Relaxed point defects in AgAu6Sc7O14 (R-3)

Each is one defect in a periodic cell, named by the atoms that it adds and removes. Nearby atoms may have rearranged, and its site needn't be the most stable one. Unless it was free, the lattice is the bulk crystal's, which may come from another functional.

Ag in place of one O atom (Ag5Au24O55Sc28, charge +2, atomic moments summing to 0.7 μB), loosely relaxed in r2SCAN:
112
Lattice="0 9.8647 6.1119 8.5431 -4.9323 6.1119 8.5431 4.9323 -6.1119" pbc="T T T"
Sc 9.181 6.823 -3.022
Sc 6.573 4.552 -2.87
Sc 9.898 3.403 -2.722
O 7.943 3.19 -2.062
O 10.309 5.318 -2.087
O 7.372 6.311 -2.114
O 11.084 1.985 -1.975
O 4.796 4.22 -2.01
O 9.776 8.475 -2.043
Au 14.102 1.024 0.009
Au 5.512 1.059 -0.003
Au 10.998 2.054 0.048
Au 2.537 2.163 -0.003
Au 7.942 3.174 0.001
Au 4.86 4.26 0.022
Au 13.381 4.26 -0.013
Au 10.354 5.302 -0.019
Au 7.333 6.328 -0.042
Ag 12.822 7.391 0.01
Au 9.797 8.398 -0.002
Au 6.689 9.488 0.002
Au 9.3 11.357 0.015
Ag 8.438 13.686 0.973
O 5.49 1.053 2.028
O 2.422 2.14 2.026
O 7.927 3.163 2.039
O 16.478 3.244 2.049
O 13.425 4.247 2.027
O 4.893 4.268 2.044
O 10.384 5.276 2.025
O 7.316 6.339 2.007
O 9.797 8.399 2.027
O 6.685 9.509 2.04
O 2.984 -1.114 2.112
O 11.572 -1.059 2.055
O 8.535 0.027 2.123
O 14.058 0.998 2.053
O 10.935 2.116 2.062
O 1.842 5.305 2.062
O 4.272 7.418 2.134
O 12.823 7.389 2.128
O 12.239 10.537 2.059
O 9.22 11.624 2.095
O 6.077 12.697 2.087
Sc 3.663 0.715 3.007
Sc 12.168 0.733 3.024
Sc 14.622 2.825 3.019
Sc 3.091 3.897 3.05
Sc 8.542 4.932 3.039
Sc 7.945 8.099 3.034
Sc 10.39 10.138 3.035
Sc 9.739 -1.372 3.083
Sc 6.716 -0.331 3.071
Sc 9.121 1.768 3.107
Sc 6.079 2.831 3.062
Sc 11.597 3.861 3.068
Sc 5.5 6.019 3.071
Sc 14.028 5.996 3.086
Sc 11.008 7.011 3.083
Sc 2.467 7.057 3.095
Sc 4.869 9.147 3.121
Sc 13.431 9.13 3.106
Sc 7.329 11.225 3.057
O 4.251 2.453 4.002
O 12.831 2.455 4
O 8.554 9.849 4.002
O 10.978 -2.821 4.079
O 7.898 -1.736 4.091
O 4.842 -0.696 4.059
O 10.388 0.376 4.1
O 7.278 1.447 4.101
O 9.762 3.547 4.081
O 6.718 4.583 4.066
O 15.254 4.557 4.077
O 3.678 5.619 4.099
O 12.205 5.596 4.098
O 0.622 6.678 4.102
O 9.142 6.685 4.06
O 14.667 7.742 4.127
O 6.144 7.761 4.083
O 3.011 8.841 4.131
O 11.584 8.786 4.101
O 5.505 10.941 4.077
O 14.086 10.928 4.078
Ag 8.561 -3.849 5.919
Au 7.814 -1.367 6.127
Au 10.403 0.395 6.136
Au 7.283 1.501 6.14
Ag 12.81 2.488 6.123
Au 9.785 3.523 6.122
Au 6.692 4.56 6.106
Au 3.707 5.602 6.134
Au 12.209 5.599 6.132
Au 9.146 6.726 6.099
Au 6.123 7.776 6.112
Au 11.568 8.797 6.133
Ag 8.535 9.848 6.12
Au 14.566 7.728 6.153
Au 2.947 8.81 6.176
O 6.683 4.549 8.147
O 9.172 6.751 8.139
O 6.102 7.778 8.146
O 7.312 1.439 8.18
O 9.782 3.491 8.162
O 12.21 5.613 8.171
Sc 10.344 5.277 9.141
Sc 7.336 6.325 9.077
Sc 4.323 7.372 9.147
Sc 12.771 7.368 9.15
Sc 8.534 0.054 9.165
Sc 7.947 3.199 9.207
O 8.534 4.953 10.089

Ag in place of one O atom (Ag5Au24O55Sc28, charge -2, atomic moments summing to 0.8 μB), loosely relaxed in r2SCAN:
112
Lattice="0 9.8647 6.1119 8.5431 -4.9323 6.1119 8.5431 4.9323 -6.1119" pbc="T T T"
O 8.559 4.872 -3.903
Sc 6.731 4.615 -3.057
Sc 9.14 6.687 -3.146
Sc 9.733 3.544 -2.874
Sc 8.644 9.807 -2.633
O 11.054 2.118 -1.978
O 7.821 3.177 -1.964
O 4.873 4.264 -2.036
O 10.426 5.347 -1.987
O 7.285 6.392 -2.031
O 9.911 8.287 -1.974
Ag 8.805 13.455 -0.106
Ag 8.532 0.052 0
Au 5.472 1.09 -0.018
Au 14.024 1.11 0.024
Au 2.456 2.138 -0.016
Au 10.998 2.125 0.044
Au 7.889 3.186 0.049
Au 4.872 4.27 0.002
Au 13.419 4.3 -0.024
Au 10.414 5.328 0.042
Au 7.273 6.39 0
Ag 12.811 7.45 0.039
Au 6.62 9.589 -0.008
Au 9.204 10.819 -0.042
Au 9.871 8.22 0.075
O 5.481 1.092 2.012
O 2.465 2.106 2.016
O 4.907 4.268 2.037
O 13.393 4.282 2.01
O 7.281 6.375 2.04
O 6.641 9.521 2.044
O 6.088 12.729 1.981
O 3.016 -1.031 2.074
O 11.595 -0.979 2.076
O 8.583 0.086 2.089
O 14.035 1.107 2.061
O 10.952 2.131 2.072
O 7.944 3.215 2.069
O 1.862 5.196 2.092
O 10.362 5.36 2.082
O 4.246 7.433 2.101
O 9.765 8.415 2.112
O 12.172 10.605 2.051
O 12.695 7.483 2.161
O 16.515 3.312 2.253
O 9.154 11.738 2.259
Sc 4.263 -2.425 3.012
Sc 12.823 -2.414 3.025
Sc 14.66 2.898 3.046
Sc 11.579 3.897 3.012
Sc 8.514 4.979 3.03
Sc 13.961 6.079 2.996
Sc 2.357 7.065 2.987
Sc 10.316 10.282 3.043
Sc 7.329 11.301 3.019
Sc 9.736 -1.321 3.086
Sc 6.746 -0.266 3.058
Sc 3.67 0.731 3.065
Sc 12.212 0.776 3.106
Sc 6.118 2.814 3.098
Sc 3.1 3.852 3.053
Sc 5.442 6.03 3.071
Sc 7.898 8.146 3.051
Sc 4.834 9.178 3.095
Sc 13.391 9.219 3.095
Sc 9.099 1.79 3.151
Sc 10.952 7.099 3.21
O 14.714 7.795 3.933
O 7.928 -1.627 4.049
O 4.306 2.468 4.033
O 12.811 2.544 4.018
O 9.756 3.592 4.036
O 15.162 4.718 4.038
O 8.491 9.859 4.021
O 11.004 -2.746 4.062
O 4.889 -0.671 4.062
O 10.394 0.423 4.147
O 7.3 1.459 4.073
O 6.698 4.617 4.061
O 12.216 5.643 4.082
O 3.622 5.656 4.064
O 9.073 6.714 4.112
O 6.082 7.784 4.091
O 2.997 8.834 4.092
O 11.556 8.896 4.138
O 5.469 10.969 4.06
O 14.001 10.991 4.099
Au 9.827 3.605 6.04
Au 14.655 7.762 6.013
Au 8.295 -3.624 6.14
Ag 12.85 2.559 6.116
Au 6.619 4.673 6.088
Au 3.607 5.671 6.111
Au 12.223 5.667 6.125
Au 9.117 6.771 6.146
Au 6.095 7.797 6.13
Au 3.053 8.818 6.14
Ag 7.807 -0.933 6.221
Au 10.395 0.372 6.182
Au 11.582 8.893 6.161
Au 7.042 1.671 6.742
O 9.906 3.694 8.034
O 6.555 4.808 8.105
O 12.207 5.686 8.164
O 9.155 6.808 8.175
O 6.097 7.813 8.162
Sc 7.937 3.359 8.81
Sc 10.353 5.361 9.197
Sc 7.326 6.446 9.277
O 8.943 1.892 9.612
O 8.518 4.913 9.971

Ag in place of one O atom (Ag5Au24O55Sc28, charge -4, atomic moments summing to 0.7 μB), loosely relaxed in r2SCAN:
112
Lattice="0 9.8647 6.1119 8.5431 -4.9323 6.1119 8.5431 4.9323 -6.1119" pbc="T T T"
O 8.565 4.85 -3.805
Sc 9.146 6.68 -3.152
Sc 6.728 4.609 -3.052
Sc 9.73 3.539 -2.827
Sc 8.645 9.801 -2.577
O 11.059 2.098 -1.971
O 4.861 4.257 -2.02
O 10.459 5.345 -1.97
O 7.261 6.368 -1.997
O 9.949 8.277 -1.956
O 7.805 3.142 -1.942
Ag 8.769 13.557 -0.106
Ag 8.529 0.055 -0.009
Au 5.472 1.076 -0.018
Au 14.009 1.094 0.036
Au 2.46 2.143 -0.021
Au 11.004 2.118 0.049
Au 4.867 4.264 0.014
Au 13.437 4.28 -0.026
Au 7.26 6.384 0.02
Ag 12.799 7.454 0.034
Au 6.615 9.604 -0.004
Au 9.202 10.897 -0.048
Au 7.883 3.174 0.059
Au 10.431 5.336 0.052
Au 9.874 8.247 0.084
O 5.494 1.089 2.009
O 2.487 2.101 2.032
O 4.922 4.266 2.048
O 13.393 4.27 2.017
O 6.637 9.512 2.049
O 12.159 10.603 2.046
O 6.078 12.716 2.016
O 3.004 -1.039 2.084
O 11.616 -0.974 2.07
O 8.593 0.109 2.068
O 14.025 1.104 2.097
O 10.959 2.135 2.078
O 7.955 3.22 2.071
O 1.88 5.186 2.106
O 10.363 5.368 2.089
O 7.279 6.376 2.053
O 4.249 7.418 2.108
O 9.757 8.419 2.122
O 12.666 7.489 2.154
O 9.153 11.739 2.276
O 16.523 3.303 2.379
Sc 4.265 -2.429 3.014
Sc 12.822 -2.418 3.039
Sc 3.104 3.837 3.047
Sc 11.591 3.901 3.003
Sc 8.518 4.978 3.026
Sc 13.969 6.09 2.957
Sc 2.344 7.053 2.989
Sc 10.314 10.283 3.041
Sc 7.32 11.303 3.011
Sc 9.739 -1.332 3.059
Sc 6.759 -0.278 3.064
Sc 3.678 0.723 3.052
Sc 12.218 0.775 3.117
Sc 6.125 2.805 3.093
Sc 14.672 2.894 3.067
Sc 5.439 6.023 3.087
Sc 7.893 8.147 3.051
Sc 4.826 9.169 3.099
Sc 13.395 9.222 3.095
Sc 9.111 1.785 3.152
Sc 10.953 7.104 3.219
O 14.725 7.793 3.859
O 11.006 -2.75 4.036
O 7.95 -1.634 3.952
O 4.324 2.46 4.029
O 12.797 2.553 4.036
O 9.761 3.597 4.024
O 15.137 4.751 4.047
O 8.485 9.852 4.02
O 4.891 -0.679 4.051
O 10.392 0.416 4.137
O 7.312 1.465 4.058
O 6.708 4.613 4.052
O 3.626 5.65 4.067
O 12.222 5.652 4.075
O 9.066 6.712 4.104
O 6.083 7.78 4.092
O 2.996 8.823 4.086
O 11.55 8.899 4.134
O 5.465 10.947 4.062
O 13.976 10.985 4.087
Au 9.852 3.599 6.023
Au 14.666 7.784 5.994
Au 8.266 -3.53 6.142
Ag 12.843 2.545 6.127
Au 6.608 4.677 6.078
Au 3.603 5.667 6.111
Au 12.234 5.671 6.118
Au 9.122 6.766 6.132
Au 6.085 7.791 6.132
Au 3.033 8.818 6.143
Au 10.379 0.35 6.185
Au 11.603 8.896 6.157
Ag 7.78 -0.859 6.26
Au 7.006 1.702 6.686
O 9.946 3.678 8.008
O 6.53 4.843 8.089
O 9.178 6.796 8.146
O 12.222 5.677 8.156
O 6.084 7.809 8.158
Sc 7.927 3.365 8.732
Sc 10.349 5.354 9.188
Sc 7.331 6.434 9.313
O 8.915 1.885 9.543
O 8.525 4.884 9.881

Ag in place of one Sc atom (Ag5Au24O56Sc27, charge -2), relaxed in r2SCAN:
112
Lattice="0 9.8647 6.1119 8.5431 -4.9323 6.1119 8.5431 4.9323 -6.1119" pbc="T T T"
O 8.543 4.932 -4.017
Sc 9.756 3.533 -3.056
Sc 6.726 4.579 -3.053
Sc 9.146 6.681 -3.051
O 10.981 2.112 -2.06
O 7.933 3.16 -2.069
O 4.88 4.23 -2.059
O 10.383 5.287 -2.069
O 7.313 6.347 -2.068
O 9.767 8.455 -2.06
Ag 0 0.001 -0.001
Au 5.497 1.033 -0.008
Au 14.058 1.052 -0.011
Au 2.425 2.092 -0.011
Au 10.965 2.089 -0.023
Au 7.909 3.053 -0.041
Au 13.442 4.243 -0.009
Au 4.871 4.255 -0.022
Au 10.488 5.32 -0.041
Au 7.237 6.42 -0.04
Ag 4.275 7.397 -0.003
Au 9.793 8.452 -0.023
Au 6.689 9.518 -0.009
Au 9.144 11.649 -0.012
O 7.847 2.893 1.948
O 10.655 5.348 1.949
O 3.045 -1.076 2.039
O 11.593 -1.069 2.044
O 5.489 1.003 2.028
O 14.057 1.033 2.019
O 2.411 2.104 2.019
O 10.966 2.085 2.005
O 16.496 3.172 2.04
O 4.87 4.256 2.007
O 13.472 4.25 2.027
O 1.824 5.29 2.043
O 7.13 6.547 1.951
O 9.797 8.451 2.006
O 6.67 9.54 2.027
O 12.215 10.571 2.043
O 9.162 11.654 2.017
O 6.092 12.696 2.039
O 8.546 -0.041 2.124
O 4.239 7.412 2.124
O 12.847 7.419 2.124
Sc 3.673 0.714 3.026
Sc 12.207 0.724 3.043
Sc 6.105 2.839 3.034
Sc 14.631 2.822 3.026
Sc 3.068 3.862 3.04
Sc 11.574 3.865 3.032
Sc 7.951 8.09 3.031
Sc 10.355 10.208 3.042
Sc 7.327 11.258 3.029
Sc 9.76 -1.395 3.078
Sc 6.732 -0.345 3.068
Sc 9.135 1.773 3.071
Sc 0 4.932 3.054
Ag 8.546 4.929 3.065
Sc 5.514 5.996 3.074
Sc 14.019 6.001 3.066
Sc 2.457 7.041 3.077
Sc 10.982 7.024 3.075
Sc 4.88 9.139 3.067
Sc 13.413 9.148 3.077
O 4.239 2.442 3.982
O 12.851 2.45 3.983
O 8.54 9.903 3.983
O 10.995 -2.833 4.068
O 7.925 -1.793 4.09
O 4.87 -0.709 4.063
O 10.416 0.322 4.079
O 7.291 1.412 4.101
O 15.263 4.572 4.063
O 3.615 5.614 4.079
O 12.217 5.605 4.1
O 0.594 6.691 4.067
O 6.122 7.777 4.101
O 14.675 7.759 4.088
O 3.03 8.828 4.088
O 11.598 8.859 4.079
O 5.494 10.932 4.062
O 14.041 10.938 4.067
O 9.962 3.307 4.159
O 6.429 4.513 4.16
O 9.238 6.974 4.16
Au 7.946 -1.787 6.119
Au 10.398 0.343 6.115
Au 7.295 1.413 6.13
Ag 4.271 2.462 6.109
Au 9.851 3.442 6.148
Au 3.645 5.62 6.115
Au 12.216 5.609 6.129
Au 9.177 6.811 6.149
Au 6.122 7.772 6.13
Au 14.663 7.77 6.118
Au 3.029 8.81 6.118
Au 11.591 8.829 6.115
Ag 8.54 9.862 6.109
Au 6.598 4.542 6.15
O 7.321 1.409 8.168
O 9.773 3.517 8.176
O 6.704 4.574 8.177
O 12.206 5.633 8.167
O 9.154 6.702 8.177
O 6.106 7.751 8.168
Sc 7.941 3.182 9.163
Sc 10.36 5.284 9.162
Sc 7.33 6.328 9.164
Sc 4.271 7.397 9.165
Sc 12.815 7.398 9.165
O 8.544 4.931 10.127

Ag in place of one Sc atom (Ag5Au24O56Sc27, charge -1, atomic moments summing to 0.9 μB), relaxed in r2SCAN:
112
Lattice="0 9.8647 6.1119 8.5431 -4.9323 6.1119 8.5431 4.9323 -6.1119" pbc="T T T"
O 8.529 4.923 -4.009
Sc 9.753 3.526 -3.06
Sc 9.14 6.676 -3.055
Sc 6.725 4.572 -3.032
O 10.978 2.105 -2.057
O 4.869 4.231 -2.051
O 10.387 5.282 -2.087
O 9.76 8.451 -2.056
O 7.933 3.138 -2.042
O 7.31 6.346 -2.035
Au 10.509 5.321 -0.066
Au 5.517 1.043 -0.01
Au 14.063 1.054 0.001
Au 2.416 2.097 -0.023
Au 10.961 2.091 -0.021
Au 7.918 3.11 -0.009
Au 13.456 4.246 -0.016
Au 4.862 4.254 -0.014
Au 7.275 6.369 -0.002
Ag 4.272 7.397 -0.002
Au 9.788 8.444 -0.018
Au 6.696 9.493 -0.003
Au 9.145 11.643 -0.013
O 10.687 5.357 1.921
O 3.042 -1.086 2.028
O 11.589 -1.063 2.044
O 5.507 1.024 2.023
O 14.063 1.033 2.033
O 2.4 2.107 2.007
O 10.957 2.099 2.013
O 7.885 3.059 2.002
O 16.487 3.168 2.043
O 13.487 4.25 2.022
O 4.864 4.258 2.016
O 1.82 5.293 2.037
O 7.221 6.409 2.009
O 9.79 8.435 2.016
O 6.682 9.502 2.032
O 9.154 11.642 2.02
O 8.545 -0.005 2.118
O 4.258 7.399 2.121
O 12.862 7.429 2.128
O 12.219 10.562 2.053
O 6.099 12.689 2.052
Sc 3.665 0.709 2.998
Sc 12.211 0.726 3.036
Sc 14.635 2.819 3.044
Sc 3.051 3.858 3.037
Sc 11.605 3.881 2.995
Sc 11.014 7.023 3.046
Sc 7.951 8.086 3.036
Sc 10.359 10.205 3.035
Sc 7.328 11.247 3.033
Sc 9.759 -1.384 3.074
Sc 6.728 -0.343 3.073
Sc 9.136 1.777 3.072
Sc 6.073 2.839 3.061
Ag 8.544 4.931 3.054
Sc 5.482 5.982 3.113
Sc 14.035 6.005 3.07
Sc 2.452 7.044 3.063
Sc 4.876 9.136 3.072
Sc 13.422 9.153 3.109
O 4.225 2.434 3.979
O 12.829 2.463 3.987
O 8.542 9.867 3.99
O 10.987 -2.827 4.056
O 7.932 -1.78 4.087
O 4.867 -0.7 4.055
O 10.404 0.36 4.076
O 7.296 1.427 4.091
O 9.866 3.453 4.098
O 15.266 4.57 4.071
O 3.599 5.613 4.085
O 12.222 5.605 4.092
O 0.6 6.695 4.064
O 9.202 6.804 4.105
O 6.13 7.764 4.095
O 14.686 7.756 4.1
O 3.024 8.83 4.075
O 11.58 8.838 4.084
O 5.497 10.925 4.064
O 14.045 10.949 4.08
O 6.4 4.505 4.187
Au 7.945 -1.782 6.12
Au 10.39 0.37 6.112
Au 7.299 1.418 6.125
Ag 4.273 2.464 6.109
Au 9.814 3.494 6.109
Au 3.634 5.616 6.123
Au 12.223 5.609 6.122
Au 9.17 6.752 6.116
Au 6.129 7.771 6.128
Au 14.672 7.764 6.13
Au 3.027 8.808 6.107
Au 11.571 8.818 6.118
Ag 0.001 9.863 6.11
Ag 8.543 9.863 6.11
Au 6.58 4.542 6.173
O 9.776 3.516 8.142
O 9.154 6.724 8.149
O 7.326 1.412 8.163
O 6.7 4.58 8.193
O 12.218 5.632 8.159
O 6.108 7.757 8.165
Sc 10.361 5.291 9.139
Sc 8.543 -0.001 9.166
Sc 7.947 3.186 9.161
Sc 7.334 6.336 9.167
Sc 4.272 7.397 9.166
Sc 12.815 7.398 9.165
O 8.558 4.939 10.117

Sc in place of one O atom (Ag4Au24O55Sc29, charge +1), loosely relaxed in r2SCAN:
112
Lattice="0 9.8647 6.1119 8.5431 -4.9323 6.1119 8.5431 4.9323 -6.1119" pbc="T T T"
O 8.513 4.827 -3.921
Sc 9.104 6.703 -3.349
Sc 9.748 3.551 -2.919
Sc 6.727 4.61 -2.948
Sc 8.588 9.821 -2.865
O 10.351 5.374 -2.058
O 7.35 6.453 -2.083
O 9.759 8.384 -2.073
O 10.997 2.1 -2.016
O 7.895 3.102 -1.985
O 4.852 4.262 -2.02
Ag 8.545 0.046 -0.034
Au 5.493 1.098 -0.029
Au 14.09 1.108 0.041
Au 10.962 2.107 0.023
Au 2.659 2.18 -0.041
Au 4.88 4.287 0.023
Au 13.409 4.272 -0.034
Au 10.369 5.346 -0.017
Au 7.314 6.396 -0.031
Ag 12.824 7.442 0.042
Au 9.769 8.38 -0.023
Au 6.642 9.555 -0.022
Au 9.225 11.316 -0.022
Au 7.913 3.146 0.05
Ag 8.547 13.838 0.091
O 5.443 1.135 2.008
O 2.5 2.151 2.014
O 16.363 3.45 1.998
O 13.375 4.272 1.994
O 10.346 5.33 2.032
O 7.293 6.355 2.023
O 9.765 8.444 2.021
O 6.654 9.511 2.012
O 9.177 11.628 2.021
O 6.098 12.741 2.013
O 3.013 -1.039 2.072
O 11.576 -0.996 2.053
O 8.588 0.065 2.064
O 14.062 1.084 2.087
O 10.925 2.119 2.06
O 7.92 3.199 2.086
O 4.898 4.27 2.063
O 1.802 5.283 2.075
O 4.253 7.421 2.122
O 12.744 7.452 2.139
O 12.203 10.579 2.051
Sc 6.718 -0.248 2.895
Sc 4.26 -2.442 3.037
Sc 12.82 -2.424 3.022
Sc 11.54 3.871 3.017
Sc 8.515 4.964 3.049
Sc 13.915 6.031 3.049
Sc 7.913 8.134 3.028
Sc 7.317 11.276 2.996
Sc 9.746 -1.335 3.066
Sc 3.645 0.747 3.076
Sc 12.21 0.758 3.05
Sc 14.604 2.87 3.079
Sc 3.087 3.867 3.057
Sc 5.476 6.019 3.077
Sc 2.449 7.073 3.066
Sc 10.942 7.077 3.111
Sc 4.857 9.176 3.107
Sc 13.403 9.194 3.093
Sc 10.348 10.231 3.054
Sc 9.082 1.777 3.16
Sc 6.108 2.815 3.153
O 11.026 -2.773 4.021
O 12.788 2.527 4.019
O 15.202 4.695 4.045
O 0.556 6.718 4.037
O 14.686 7.734 4.019
O 8.516 9.877 3.976
O 5.498 10.959 4.041
O 7.858 -1.495 4.126
O 4.886 -0.671 4.059
O 10.383 0.391 4.144
O 7.28 1.392 4.096
O 4.265 2.486 4.061
O 9.746 3.575 4.085
O 6.707 4.615 4.119
O 3.636 5.639 4.093
O 12.172 5.626 4.07
O 9.105 6.726 4.096
O 6.114 7.783 4.089
O 11.559 8.846 4.102
O 3.006 8.851 4.103
O 13.997 10.966 4.103
Au 8.514 -3.294 6.036
Sc 7.692 -0.924 6.116
Ag 12.833 2.527 6.126
Au 9.765 3.541 6.114
Au 3.671 5.633 6.127
Au 12.188 5.633 6.112
Au 9.108 6.757 6.148
Au 14.569 7.733 6.078
Au 6.118 7.78 6.129
Au 3.007 8.834 6.143
Au 11.561 8.867 6.133
Au 10.329 0.351 6.162
Au 6.693 4.618 6.161
Au 7.209 1.719 6.896
O 9.809 3.544 8.142
O 12.214 5.65 8.144
O 6.679 4.692 8.201
O 9.105 6.784 8.203
O 6.105 7.758 8.169
Sc 7.959 3.302 9.148
Sc 10.365 5.342 9.14
Sc 7.314 6.43 9.323
O 8.568 4.923 10.104

Sc in place of one O atom (Ag4Au24O55Sc29, charge +3), loosely relaxed in r2SCAN:
112
Lattice="0 9.8647 6.1119 8.5431 -4.9323 6.1119 8.5431 4.9323 -6.1119" pbc="T T T"
O 8.526 4.925 -4.025
Sc 9.731 3.532 -3.068
Sc 9.139 6.689 -3.074
Sc 4.244 2.469 -3.017
Sc 6.73 4.567 -3.04
O 10.391 5.294 -2.058
O 7.332 6.36 -2.053
O 9.751 8.487 -2.089
O 10.936 2.102 -2.04
O 7.916 3.134 -2.018
O 4.86 4.233 -2.02
Ag 4.988 7.095 -0.066
Ag 8.507 0.041 0.022
Au 5.521 1.045 0.031
Au 14.042 1.046 0.002
Au 2.383 2.084 -0.048
Au 10.938 2.11 -0.005
Au 7.898 3.092 0.024
Au 4.879 4.19 0.015
Au 13.426 4.274 -0.031
Au 10.413 5.27 -0.022
Au 7.531 6.273 -0.029
Ag 12.762 7.368 -0.006
Au 9.764 8.458 -0.043
Au 6.693 9.511 -0.035
Au 9.124 11.657 -0.019
O 3.028 -1.074 2.003
O 14.064 1.023 2.029
O 2.414 2.101 1.983
O 10.968 2.135 2.041
O 16.484 3.187 1.996
O 13.393 4.251 2.005
O 10.408 5.258 2.023
O 1.847 5.356 2.03
O 7.302 6.326 2.007
O 9.757 8.426 2.006
O 6.648 9.495 2.01
O 9.116 11.64 2.017
O 11.55 -1.06 2.066
O 5.557 1.065 2.09
O 7.869 3.088 2.087
O 4.906 4.249 2.057
O 12.778 7.418 2.106
O 12.158 10.546 2.073
O 6.061 12.685 2.064
O 8.485 0.04 2.171
O 4.3 7.343 2.167
Sc 8.553 4.933 2.862
Sc 6.659 -0.464 2.988
Sc 3.646 0.699 3.01
Sc 12.238 0.709 3.023
Sc 9.215 1.753 2.982
Sc 14.64 2.829 2.987
Sc 3.011 3.838 2.995
Sc 14.05 6.014 2.972
Sc 7.93 8.122 3.019
Sc 10.303 10.21 3.043
Sc 7.295 11.255 3.035
Sc 9.726 -1.395 3.103
Sc 6.016 2.852 3.081
Sc 11.619 3.877 3.124
Sc 5.515 5.999 3.118
Sc 10.979 7.041 3.059
Sc 4.856 9.157 3.089
Sc 12.747 12.307 3.07
Sc 13.34 9.138 3.157
Sc 2.497 6.953 3.265
O 10.915 -2.862 4.031
O 4.846 -0.718 4.046
O 4.212 2.467 3.988
O 12.839 2.463 3.986
O 15.244 4.573 4.035
O 9.109 6.632 4.028
O 0.593 6.729 4.044
O 2.934 8.841 3.998
O 8.498 9.846 4.007
O 7.883 -1.812 4.058
O 10.405 0.395 4.087
O 9.657 3.547 4.112
O 6.77 4.57 4.124
O 3.674 5.553 4.129
O 12.202 5.629 4.091
O 14.608 7.746 4.108
O 6.126 7.767 4.084
O 11.488 8.802 4.113
O 5.466 10.914 4.096
O 13.998 10.935 4.086
Au 7.202 1.262 5.364
Sc 8.706 3.483 5.853
Au 7.919 -1.743 6.083
Au 10.386 0.458 6.114
Au 12.232 5.694 6.11
Au 9.11 6.655 6.056
Au 14.609 7.75 6.142
Au 6.096 7.781 6.11
Au 2.977 8.817 6.065
Au 11.517 8.8 6.145
Ag 17.068 9.844 6.082
Au 6.41 4.712 6.153
Au 3.595 5.584 6.162
Au 11.223 3.176 6.638
O 9.416 3.668 7.788
O 7.3 1.445 8.123
O 12.209 5.658 8.141
O 9.089 6.759 8.087
O 6.049 7.718 8.14
O 6.56 4.578 8.164
Sc 10.286 5.305 9.032
Sc 8.489 0.046 9.081
Sc 7.845 3.144 9.185
Sc 7.283 6.293 9.172
O 8.534 4.92 10.069

Sc in place of one O atom (Ag4Au24O55Sc29, charge +5), loosely relaxed in r2SCAN:
112
Lattice="0 9.8647 6.1119 8.5431 -4.9323 6.1119 8.5431 4.9323 -6.1119" pbc="T T T"
Sc 9.145 6.814 -2.885
Sc 9.894 3.37 -2.824
Sc 6.487 4.55 -2.79
O 7.967 3.247 -2.118
O 7.332 6.299 -2.068
O 9.793 8.478 -2.072
O 11.062 1.998 -2.028
O 4.705 4.225 -2.003
O 10.235 5.267 -2.001
Au 5.825 1.27 -0.06
Au 13.926 1.064 0.035
Au 10.972 2.085 0.017
Au 2.19 2.406 -0.047
Au 7.977 3.242 -0.044
Au 4.812 4.272 0.01
Au 7.284 6.331 0
Au 9.776 8.412 -0.028
Au 6.669 9.492 -0.001
Au 9.104 11.67 -0.046
Ag 16.555 0.14 0.057
Au 13.42 4.209 0.064
Au 10.305 5.278 0.062
Ag 12.882 7.364 0.057
Ag 4.263 7.501 0.099
Sc 3.531 0.278 0.623
O 11.557 -1.021 1.998
O 8.454 0.049 2.039
O 5.244 0.955 1.956
O 2.403 1.876 1.98
O 10.903 2.161 2.043
O 16.481 3.09 2.035
O 7.887 3.196 2
O 4.88 4.273 2.016
O 1.781 5.197 1.959
O 7.261 6.343 2.039
O 9.782 8.391 1.995
O 6.626 9.53 2.032
O 12.257 10.498 1.995
O 9.245 11.758 1.983
O 6.084 12.818 2.041
O 3.045 -0.954 2.14
O 14.02 0.998 2.077
O 13.391 4.238 2.087
O 10.357 5.277 2.089
O 12.814 7.369 2.159
O 4.214 7.498 2.284
Sc 9.695 -1.349 2.944
Sc 3.074 3.794 2.909
Sc 2.381 6.88 2.891
Sc 10.372 10.148 2.948
Sc 7.354 11.308 2.866
Sc 6.704 -0.365 3.05
Sc 12.113 0.764 3.015
Sc 6.063 2.836 3.011
Sc 14.572 2.802 3.046
Sc 17.006 4.931 3.012
Sc 7.93 8.131 3.004
Sc 9.077 1.788 3.061
Sc 8.512 4.951 3.083
Sc 5.472 6.03 3.12
Sc 14.011 5.986 3.126
Sc 10.985 7.018 3.124
Sc 13.431 9.108 3.127
Sc 11.559 3.867 3.151
Sc 4.904 9.241 3.236
Sc 3.652 0.655 3.531
O 8.549 9.929 3.9
O 10.918 -2.655 4.048
O 10.308 0.388 4.029
O 7.208 1.424 4.038
O 4.247 2.5 4.041
O 3.606 5.442 4.04
O 0.587 6.641 4.027
O 5.63 11.101 4.027
O 7.894 -1.769 4.065
O 4.915 -0.799 4.142
O 12.794 2.441 4.056
O 9.699 3.528 4.126
O 6.665 4.548 4.068
O 15.263 4.524 4.075
O 9.103 6.72 4.073
O 14.714 7.742 4.113
O 6.164 7.785 4.109
O 11.55 8.83 4.061
O 14.028 10.925 4.094
O 12.189 5.615 4.159
O 3.235 9.572 4.708
Au 3.134 7.697 5.557
Au 10.318 0.392 6.043
Ag 8.585 9.881 6.027
Au 7.872 -1.824 6.106
Au 7.258 1.404 6.09
Au 6.681 4.544 6.109
Au 3.694 5.288 6.089
Au 9.129 6.711 6.11
Au 6.132 7.787 6.127
Au 14.681 7.805 6.135
Au 11.546 8.832 6.086
Au 9.803 3.531 6.174
Au 12.19 5.609 6.2
O 7.289 1.394 8.136
O 6.679 4.556 8.146
O 6.095 7.746 8.144
O 9.871 3.541 8.24
O 9.158 6.692 8.151
O 12.186 5.604 8.251
Sc 7.954 3.189 9.127
Sc 7.338 6.304 9.144
Sc 4.321 7.335 9.122
Sc 12.749 7.422 9.08
Sc 10.34 5.352 9.289
O 8.534 4.922 10.146
